Relaxed structures from a DFT study of NbAl3 (I4/mmm); D022 structure, in tension along [110]

They can include metastable forms, forms that only their symmetry keeps from distorting, and reference structures, such as a clean host or a free molecule. Many lattices were held, and may come from another functional.

The crystal (NbAl3), relaxed in r2SCAN with its tensile strain held at 1% and its other strains free:
{"group": "Fmmm", "cell": {"a": 5.414, "b": 5.474, "c": 8.559}, "sites": [["Al", "4b", 0, 0, 0.5], ["Al", "8f", 0.25, 0.25, 0.25], ["Nb", "4a", 0, 0, 0]]}

The crystal (NbAl3), relaxed in r2SCAN with its tensile strain held at 2.5% and its other strains free:
{"group": "Fmmm", "cell": {"a": 5.409, "b": 5.555, "c": 8.538}, "sites": [["Al", "4b", 0, 0, 0.5], ["Al", "8f", 0.25, 0.25, 0.25], ["Nb", "4a", 0, 0, 0]]}

The crystal (NbAl3), relaxed in r2SCAN with its tensile strain held at 5% and its other strains free:
{"group": "Fmmm", "cell": {"a": 5.4, "b": 5.69, "c": 8.503}, "sites": [["Al", "4b", 0, 0, 0.5], ["Al", "8f", 0.25, 0.25, 0.25], ["Nb", "4a", 0, 0, 0]]}

The crystal (NbAl3), relaxed in r2SCAN with its tensile strain held at 7.5% and its other strains free:
{"group": "Fmmm", "cell": {"a": 5.391, "b": 5.826, "c": 8.468}, "sites": [["Al", "4b", 0, 0, 0.5], ["Al", "8f", 0.25, 0.25, 0.25], ["Nb", "4a", 0, 0, 0]]}

The crystal (NbAl3), relaxed in r2SCAN with its tensile strain held at 10% and its other strains free:
{"group": "Fmmm", "cell": {"a": 5.381, "b": 5.961, "c": 8.43}, "sites": [["Al", "4b", 0, 0, 0.5], ["Al", "8f", 0.25, 0.25, 0.25], ["Nb", "4a", 0, 0, 0]]}

The crystal (NbAl3), relaxed in r2SCAN with its tensile strain held at 12.5% and its other strains free:
{"group": "Fmmm", "cell": {"a": 5.373, "b": 6.097, "c": 8.39}, "sites": [["Al", "4b", 0, 0, 0.5], ["Al", "8f", 0.25, 0.25, 0.25], ["Nb", "4a", 0, 0, 0]]}

The crystal (NbAl3), relaxed in r2SCAN with its tensile strain held at 15% and its other strains free:
{"group": "Fmmm", "cell": {"a": 5.366, "b": 6.232, "c": 8.347}, "sites": [["Al", "4b", 0, 0, 0.5], ["Al", "8f", 0.25, 0.25, 0.25], ["Nb", "4a", 0, 0, 0]]}

The crystal (NbAl3), relaxed in r2SCAN with its tensile strain held at 17.5% and its other strains free:
{"group": "Fmmm", "cell": {"a": 5.36, "b": 6.368, "c": 8.298}, "sites": [["Al", "4b", 0, 0, 0.5], ["Al", "8f", 0.25, 0.25, 0.25], ["Nb", "4a", 0, 0, 0]]}

The crystal (NbAl3), relaxed in r2SCAN with its tensile strain held at 22.5% and its other strains free:
{"group": "Fmmm", "cell": {"a": 5.349, "b": 6.639, "c": 8.174}, "sites": [["Al", "4b", 0, 0, 0.5], ["Al", "8f", 0.25, 0.25, 0.25], ["Nb", "4a", 0, 0, 0]]}

The crystal (NbAl3), relaxed in r2SCAN with its tensile strain held at 25% and its other strains free:
{"group": "Fmmm", "cell": {"a": 5.354, "b": 6.774, "c": 8.01}, "sites": [["Al", "4b", 0, 0, 0.5], ["Al", "8f", 0.25, 0.25, 0.25], ["Nb", "4a", 0, 0, 0]]}

The crystal (NbAl3), relaxed in r2SCAN with its tensile strain held at 20% and its other strains free:
{"group": "Fmmm", "cell": {"a": 5.354, "b": 6.503, "c": 8.239}, "sites": [["Al", "4b", 0, 0, 0.5], ["Al", "8f", 0.25, 0.25, 0.25], ["Nb", "4a", 0, 0, 0]]}

The crystal (NbAl3), relaxed in PBEsol with its tensile strain held at 1% and its other strains free:
{"group": "Fmmm", "cell": {"a": 5.405, "b": 5.464, "c": 8.558}, "sites": [["Al", "4a", 0, 0, 0], ["Al", "8f", 0.25, 0.25, 0.25], ["Nb", "4b", 0, 0, 0.5]]}

The crystal (NbAl3), relaxed in PBEsol with its tensile strain held at 2.5% and its other strains free:
{"group": "Fmmm", "cell": {"a": 5.399, "b": 5.545, "c": 8.536}, "sites": [["Al", "4a", 0, 0, 0], ["Al", "8f", 0.25, 0.25, 0.25], ["Nb", "4b", 0, 0, 0.5]]}

The crystal (NbAl3), relaxed in PBEsol with its tensile strain held at 5% and its other strains free:
{"group": "Fmmm", "cell": {"a": 5.387, "b": 5.68, "c": 8.5}, "sites": [["Al", "4a", 0, 0, 0], ["Al", "8f", 0.25, 0.25, 0.25], ["Nb", "4b", 0, 0, 0.5]]}

The crystal (NbAl3), relaxed in PBEsol with its tensile strain held at 7.5% and its other strains free:
{"group": "Fmmm", "cell": {"a": 5.38, "b": 5.815, "c": 8.465}, "sites": [["Al", "4a", 0, 0, 0], ["Al", "8f", 0.25, 0.25, 0.25], ["Nb", "4b", 0, 0, 0.5]]}

The crystal (NbAl3), relaxed in PBEsol with its tensile strain held at 10% and its other strains free:
{"group": "Fmmm", "cell": {"a": 5.367, "b": 5.951, "c": 8.425}, "sites": [["Al", "4a", 0, 0, 0], ["Al", "8f", 0.25, 0.25, 0.25], ["Nb", "4b", 0, 0, 0.5]]}

The crystal (NbAl3), relaxed in PBEsol with its tensile strain held at 12.5% and its other strains free:
{"group": "Fmmm", "cell": {"a": 5.359, "b": 6.086, "c": 8.384}, "sites": [["Al", "4a", 0, 0, 0], ["Al", "8f", 0.25, 0.25, 0.25], ["Nb", "4b", 0, 0, 0.5]]}

The crystal (NbAl3), relaxed in PBEsol with its tensile strain held at 15% and its other strains free:
{"group": "Fmmm", "cell": {"a": 5.351, "b": 6.221, "c": 8.339}, "sites": [["Al", "4a", 0, 0, 0], ["Al", "8f", 0.25, 0.25, 0.25], ["Nb", "4b", 0, 0, 0.5]]}

The crystal (NbAl3), relaxed in PBEsol with its tensile strain held at 17.5% and its other strains free:
{"group": "Fmmm", "cell": {"a": 5.348, "b": 6.356, "c": 8.291}, "sites": [["Al", "4b", 0, 0, 0.5], ["Al", "8f", 0.25, 0.25, 0.25], ["Nb", "4a", 0, 0, 0]]}

The crystal (NbAl3), relaxed in PBEsol with its tensile strain held at 22.5% and its other strains free:
{"group": "Fmmm", "cell": {"a": 5.34, "b": 6.627, "c": 8.138}, "sites": [["Al", "4b", 0, 0, 0.5], ["Al", "8f", 0.25, 0.25, 0.25], ["Nb", "4a", 0, 0, 0]]}

The crystal (NbAl3), relaxed in PBEsol with its tensile strain held at 20% and its other strains free:
{"group": "Fmmm", "cell": {"a": 5.342, "b": 6.491, "c": 8.224}, "sites": [["Al", "4b", 0, 0, 0.5], ["Al", "8f", 0.25, 0.25, 0.25], ["Nb", "4a", 0, 0, 0]]}

The crystal (NbAl3), relaxed in RPBE with its tensile strain held at 1% and its other strains free:
{"group": "Fmmm", "cell": {"a": 5.474, "b": 5.534, "c": 8.667}, "sites": [["Al", "4b", 0, 0, 0.5], ["Al", "8f", 0.25, 0.25, 0.25], ["Nb", "4a", 0, 0, 0]]}

The crystal (NbAl3), relaxed in RPBE with its tensile strain held at 2.5% and its other strains free:
{"group": "Fmmm", "cell": {"a": 5.467, "b": 5.616, "c": 8.646}, "sites": [["Al", "4b", 0, 0, 0.5], ["Al", "8f", 0.25, 0.25, 0.25], ["Nb", "4a", 0, 0, 0]]}

The crystal (NbAl3), relaxed in RPBE with its tensile strain held at 5% and its other strains free:
{"group": "Fmmm", "cell": {"a": 5.456, "b": 5.753, "c": 8.612}, "sites": [["Al", "4b", 0, 0, 0.5], ["Al", "8f", 0.25, 0.25, 0.25], ["Nb", "4a", 0, 0, 0]]}

The crystal (NbAl3), relaxed in RPBE with its tensile strain held at 7.5% and its other strains free:
{"group": "Fmmm", "cell": {"a": 5.444, "b": 5.89, "c": 8.576}, "sites": [["Al", "4b", 0, 0, 0.5], ["Al", "8f", 0.25, 0.25, 0.25], ["Nb", "4a", 0, 0, 0]]}

The crystal (NbAl3), relaxed in RPBE with its tensile strain held at 10% and its other strains free:
{"group": "Fmmm", "cell": {"a": 5.436, "b": 6.027, "c": 8.539}, "sites": [["Al", "4b", 0, 0, 0.5], ["Al", "8f", 0.25, 0.25, 0.25], ["Nb", "4a", 0, 0, 0]]}

The crystal (NbAl3), relaxed in RPBE with its tensile strain held at 12.5% and its other strains free:
{"group": "Fmmm", "cell": {"a": 5.425, "b": 6.164, "c": 8.5}, "sites": [["Al", "4b", 0, 0, 0.5], ["Al", "8f", 0.25, 0.25, 0.25], ["Nb", "4a", 0, 0, 0]]}

The crystal (NbAl3), relaxed in RPBE with its tensile strain held at 15% and its other strains free:
{"group": "Fmmm", "cell": {"a": 5.42, "b": 6.301, "c": 8.456}, "sites": [["Al", "4b", 0, 0, 0.5], ["Al", "8f", 0.25, 0.25, 0.25], ["Nb", "4a", 0, 0, 0]]}

The crystal (NbAl3), relaxed in RPBE with its tensile strain held at 17.5% and its other strains free:
{"group": "Fmmm", "cell": {"a": 5.408, "b": 6.438, "c": 8.409}, "sites": [["Al", "4b", 0, 0, 0.5], ["Al", "8f", 0.25, 0.25, 0.25], ["Nb", "4a", 0, 0, 0]]}

The crystal (NbAl3), relaxed in RPBE with its tensile strain held at 22.5% and its other strains free:
{"group": "Fmmm", "cell": {"a": 5.402, "b": 6.712, "c": 8.261}, "sites": [["Al", "4b", 0, 0, 0.5], ["Al", "8f", 0.25, 0.25, 0.25], ["Nb", "4a", 0, 0, 0]]}

The crystal (NbAl3), relaxed in RPBE with its tensile strain held at 20% and its other strains free:
{"group": "Fmmm", "cell": {"a": 5.406, "b": 6.575, "c": 8.343}, "sites": [["Al", "4b", 0, 0, 0.5], ["Al", "8f", 0.25, 0.25, 0.25], ["Nb", "4a", 0, 0, 0]]}
